Relaxed structures: Fm-3m LiF(100) on Pm-3m CsHgF3(100)

5 cells of LiF(100) on 2 of CsHgF3(100), with [031] along [011]; the film is strained by +3.1% and +3.1% in the plane and −1.7% along its normal. The learned potential PET-MAD placed the film on the substrate, for up to three pairs of terminations. DFT then relaxed up to 6 Å on each side of the interface, with the rest of the substrate held and the rest of the film rigid, and the same atoms of each slab alone.

The interface (10 Cs, 75 F, 10 Hg and 45 Li atoms), relaxed in r2SCAN+rVV10:
140
Lattice="4.5725 4.5725 0 -4.5725 4.5725 0 0 0 51.84" pbc="T T F"
F 2.279 2.288 6.538
F 2.279 6.86 6.538
Cs -0.005 4.571 6.749
Cs 4.567 4.571 6.749
Hg -2.289 2.289 8.782
F -0.003 2.275 8.832
Hg 2.284 2.289 8.782
F -2.294 4.574 8.834
F 2.279 4.574 8.834
F -0.003 6.847 8.832
Cs -0.004 4.569 11.122
Cs 4.569 4.569 11.122
F -2.288 6.856 11.072
F 2.284 6.856 11.072
Hg -2.286 2.286 13.36
F 0 2.286 13.36
Hg 2.286 2.286 13.36
F -2.286 4.572 13.36
F 2.286 4.572 13.36
F 0 6.859 13.36
Cs 0 0 15.646
F -2.286 2.286 15.646
F 2.286 2.286 15.646
Cs 0 4.572 15.646
Hg -2.286 2.286 17.932
F 0 2.286 17.932
Hg 2.286 2.286 17.932
F -2.286 4.572 17.932
F 2.286 4.572 17.932
F 0 6.859 17.932
Cs 0 0 20.218
F -2.286 2.286 20.218
F 2.286 2.286 20.218
Cs 0 4.572 20.218
Hg -2.286 2.286 22.505
F 0 2.286 22.505
Hg 2.286 2.286 22.505
F -2.286 4.572 22.505
F 2.286 4.572 22.505
F 0 6.859 22.505
Cs -0.025 4.6 24.707
Cs 4.56 4.576 24.739
F -2.148 2.349 24.788
F -2.346 6.725 24.772
F 2.083 4.32 26.816
F 0.282 7.045 26.896
Hg 2.298 2.298 27.117
Hg 2.299 6.804 27.154
F -0.272 1.851 27.441
F -2.073 4.851 27.467
Li -0.33 1.531 29.491
Li -2.177 5.038 29.528
F 1.517 2.5 29.553
F -1.317 3.306 29.636
Li 0.537 4.314 29.63
F 2.341 5.237 29.6
F -0.379 6.108 29.648
Li 3.338 3.417 29.731
F -4.044 4.244 29.66
Li 1.353 7.021 29.805
F -0.358 1.535 31.572
Li 1.455 2.433 31.559
Li -1.276 3.336 31.578
F 3.271 3.374 31.608
Li -4.023 4.319 31.6
F 0.54 4.267 31.574
F -2.207 5.184 31.576
Li 2.377 5.206 31.583
Li -0.421 6.077 31.596
F 1.443 7.011 31.642
Li -0.374 1.537 33.541
F 1.451 2.445 33.541
F -1.286 3.359 33.544
Li 3.275 3.364 33.547
Li 0.54 4.27 33.537
Li -2.208 5.186 33.543
F 2.368 5.19 33.547
F -0.387 6.097 33.548
F -4.035 4.282 33.552
Li 1.445 7.017 33.555
F -0.378 1.531 35.499
Li 1.451 2.446 35.499
Li -1.293 3.36 35.499
F 3.28 3.36 35.499
Li -4.036 4.275 35.499
F 0.536 4.275 35.499
F -2.207 5.189 35.499
Li 2.365 5.189 35.499
Li -0.378 6.104 35.499
F 1.451 7.018 35.499
Li -0.378 1.531 37.449
F 1.451 2.446 37.449
F -1.293 3.36 37.449
Li 3.28 3.36 37.449
F -4.036 4.275 37.449
Li 0.536 4.275 37.449
Li -2.207 5.189 37.449
F 2.365 5.189 37.449
F -0.378 6.104 37.449
Li 1.451 7.018 37.449
F -0.378 1.531 39.398
Li 1.451 2.446 39.398
Li -1.293 3.36 39.398
F 3.28 3.36 39.398
Li -4.036 4.275 39.398
F 0.536 4.275 39.398
F -2.207 5.189 39.398
Li 2.365 5.189 39.398
Li -0.378 6.104 39.398
F 1.451 7.018 39.398
Li -0.378 1.531 41.348
F 1.451 2.446 41.348
F -1.293 3.36 41.348
Li 3.28 3.36 41.348
F -4.036 4.275 41.348
Li 0.536 4.275 41.348
Li -2.207 5.189 41.348
F 2.365 5.189 41.348
F -0.378 6.104 41.348
Li 1.451 7.018 41.348
F -0.378 1.53 43.301
Li 1.462 2.453 43.312
Li -1.282 3.367 43.312
F 3.28 3.359 43.301
Li -4.025 4.282 43.312
F 0.536 4.273 43.301
F -2.207 5.188 43.301
Li 2.376 5.196 43.312
Li -0.367 6.111 43.312
F 1.451 7.017 43.301
Li -0.376 1.532 45.217
Li 3.282 3.361 45.217
Li 0.538 4.276 45.217
Li -2.205 5.19 45.217
Li 1.453 7.019 45.217
F 1.454 2.445 45.295
F -1.29 3.36 45.295
F -4.033 4.274 45.295
F 2.368 5.189 45.295
F -0.375 6.103 45.295

The strained slab of Fm-3m LiF(100) alone (45 F and 45 Li atoms), relaxed in r2SCAN+rVV10:
90
Lattice="4.5725 4.5725 0 -4.5725 4.5725 0 0 0 28.8" pbc="T T F"
Li -0.382 1.534 6.629
F 1.45 2.448 6.569
F -1.292 3.362 6.569
Li 3.276 3.362 6.628
F -4.036 4.276 6.569
Li 0.536 4.273 6.629
Li -2.209 5.188 6.629
F 2.364 5.19 6.568
F -0.378 6.107 6.568
Li 1.441 7.019 6.626
F -0.379 1.533 8.547
Li 1.449 2.446 8.533
Li -1.297 3.361 8.535
F 3.279 3.362 8.547
Li -4.04 4.276 8.535
F 0.536 4.277 8.547
F -2.207 5.191 8.547
Li 2.362 5.19 8.535
Li -0.382 6.105 8.535
F 1.45 7.02 8.547
Li -0.383 1.533 10.5
F 1.45 2.448 10.498
F -1.294 3.362 10.498
Li 3.275 3.362 10.499
F -4.037 4.277 10.498
Li 0.532 4.276 10.499
Li -2.212 5.19 10.499
F 2.364 5.191 10.498
F -0.379 6.106 10.498
Li 1.446 7.019 10.499
F -0.381 1.534 12.453
Li 1.448 2.448 12.453
Li -1.295 3.362 12.453
F 3.277 3.362 12.453
Li -4.039 4.277 12.453
F 0.534 4.277 12.453
F -2.21 5.191 12.453
Li 2.363 5.191 12.453
Li -0.381 6.106 12.453
F 1.448 7.021 12.453
Li -0.381 1.534 14.403
F 1.448 2.448 14.403
F -1.295 3.362 14.403
Li 3.277 3.362 14.403
F -4.039 4.277 14.403
Li 0.534 4.277 14.403
Li -2.21 5.191 14.403
F 2.363 5.191 14.403
F -0.381 6.106 14.403
Li 1.448 7.021 14.403
F -0.381 1.534 16.352
Li 1.448 2.448 16.352
Li -1.295 3.362 16.352
F 3.277 3.362 16.352
Li -4.039 4.277 16.352
F 0.534 4.277 16.352
F -2.21 5.191 16.352
Li 2.363 5.191 16.352
Li -0.381 6.106 16.352
F 1.448 7.021 16.352
Li -0.381 1.534 18.302
F 1.448 2.448 18.302
F -1.295 3.362 18.302
Li 3.277 3.362 18.302
F -4.039 4.277 18.302
Li 0.534 4.277 18.302
Li -2.21 5.191 18.302
F 2.363 5.191 18.302
F -0.381 6.106 18.302
Li 1.448 7.021 18.302
F -0.381 1.532 20.255
Li 1.459 2.455 20.266
Li -1.284 3.369 20.266
F 3.277 3.361 20.255
Li -4.028 4.284 20.266
F 0.534 4.275 20.255
F -2.21 5.19 20.255
Li 2.374 5.198 20.266
Li -0.37 6.113 20.266
F 1.448 7.019 20.255
Li -0.379 1.535 22.171
F 1.451 2.448 22.249
F -1.292 3.362 22.249
Li 3.279 3.364 22.171
F -4.036 4.277 22.249
Li 0.536 4.278 22.171
Li -2.208 5.192 22.171
F 2.366 5.191 22.249
F -0.378 6.106 22.249
Li 1.45 7.022 22.171

The interface (10 Cs, 75 F, 10 Hg and 45 Li atoms), relaxed in r2SCAN+rVV10:
140
Lattice="4.5725 4.5725 0 -4.5725 4.5725 0 0 0 51.84" pbc="T T F"
F -0.002 2.28 6.524
Hg 2.282 2.286 6.506
F -2.292 4.573 6.518
F 2.281 4.573 6.518
F -0.002 6.853 6.524
Hg 2.282 6.859 6.506
Cs -0.004 4.569 8.761
Cs 4.569 4.569 8.761
F -2.288 6.853 8.826
F 2.285 6.853 8.826
Hg -2.286 2.286 11.099
F 0 2.286 11.099
Hg 2.286 2.286 11.099
F -2.286 4.572 11.099
F 2.286 4.572 11.099
F 0 6.859 11.099
Cs 0 0 13.385
F -2.286 2.286 13.385
F 2.286 2.286 13.385
Cs 0 4.572 13.385
Hg -2.286 2.286 15.671
F 0 2.286 15.671
Hg 2.286 2.286 15.671
F -2.286 4.572 15.671
F 2.286 4.572 15.671
F 0 6.859 15.671
Cs 0 0 17.957
F -2.286 2.286 17.957
F 2.286 2.286 17.957
Cs 0 4.572 17.957
Hg -2.286 2.286 20.244
F 0 2.286 20.244
Hg 2.286 2.286 20.244
F -2.286 4.572 20.244
F 2.286 4.572 20.244
F 0 6.859 20.244
Cs -0.006 4.577 22.475
Cs 4.566 4.572 22.477
F -2.271 6.851 22.507
F 2.256 6.871 22.549
F 0.025 2.303 24.695
F 2.288 4.538 24.72
F -2.318 4.61 24.755
F -0.045 6.851 24.771
Hg 2.279 6.859 24.774
Hg 2.271 2.291 24.859
Cs -0.02 4.572 26.779
Cs 4.555 4.582 26.797
F -2.209 2.224 26.946
F 2.151 2.36 27.232
Li 2.064 2.388 29.166
F 0.128 1.479 29.589
F 1.082 4.287 29.596
F -1.642 5.1 29.598
F -0.691 7.905 29.607
Li 2.859 5.206 29.737
Li -0.795 3.263 29.754
Li -3.443 4.215 29.799
Li 0.191 6.11 29.779
F 1.977 6.992 29.764
Li 0.216 1.512 31.596
F 2 2.407 31.623
F -0.731 3.318 31.634
Li 1.098 4.183 31.589
F 2.908 5.142 31.631
Li -1.669 5.199 31.607
F 0.15 6.068 31.646
Li -0.803 7.891 31.601
F -3.487 4.26 31.653
Li 1.993 6.976 31.677
F 0.166 1.498 33.584
Li 1.994 2.41 33.578
Li -0.74 3.329 33.583
Li -3.5 4.248 33.587
F 1.083 4.237 33.581
Li 2.914 5.146 33.582
F -1.662 5.153 33.586
Li 0.157 6.061 33.585
F 1.996 6.981 33.591
F -0.75 7.898 33.583
Li 0.166 1.495 35.537
F 1.995 2.41 35.537
F -0.748 3.324 35.537
F -3.492 4.239 35.537
Li 1.081 4.239 35.537
Li -1.663 5.153 35.537
F 2.91 5.153 35.537
F 0.166 6.068 35.537
Li 1.995 6.982 35.537
Li -0.748 7.897 35.537
F 0.166 1.495 37.487
Li 1.995 2.41 37.487
Li -0.748 3.324 37.487
Li -3.492 4.239 37.487
F 1.081 4.239 37.487
F -1.663 5.153 37.487
Li 2.91 5.153 37.487
Li 0.166 6.068 37.487
F 1.995 6.982 37.487
F -0.748 7.897 37.487
Li 0.166 1.495 39.437
F 1.995 2.41 39.437
F -0.748 3.324 39.437
F -3.492 4.239 39.437
Li 1.081 4.239 39.437
Li -1.663 5.153 39.437
F 2.91 5.153 39.437
F 0.166 6.068 39.437
Li 1.995 6.982 39.437
Li -0.748 7.897 39.437
F 0.166 1.495 41.387
Li 1.995 2.41 41.387
Li -0.748 3.324 41.387
Li -3.492 4.239 41.387
F 1.081 4.239 41.387
F -1.663 5.153 41.387
Li 2.91 5.153 41.387
Li 0.166 6.068 41.387
F 1.995 6.982 41.387
F -0.748 7.897 41.387
F 1.995 2.408 43.339
F -0.748 3.323 43.339
F -3.492 4.237 43.339
F 2.91 5.152 43.339
F 0.166 6.066 43.339
Li 0.177 1.502 43.35
Li 1.092 4.245 43.35
Li -1.652 5.16 43.35
Li 2.006 6.989 43.35
Li -0.737 7.904 43.35
F 0.169 1.495 45.334
Li 1.997 2.411 45.256
Li -0.746 3.325 45.256
Li -3.49 4.24 45.256
F 1.084 4.238 45.334
F -1.66 5.153 45.334
Li 2.912 5.154 45.256
Li 0.168 6.069 45.256
F 1.998 6.982 45.334
F -0.745 7.896 45.334
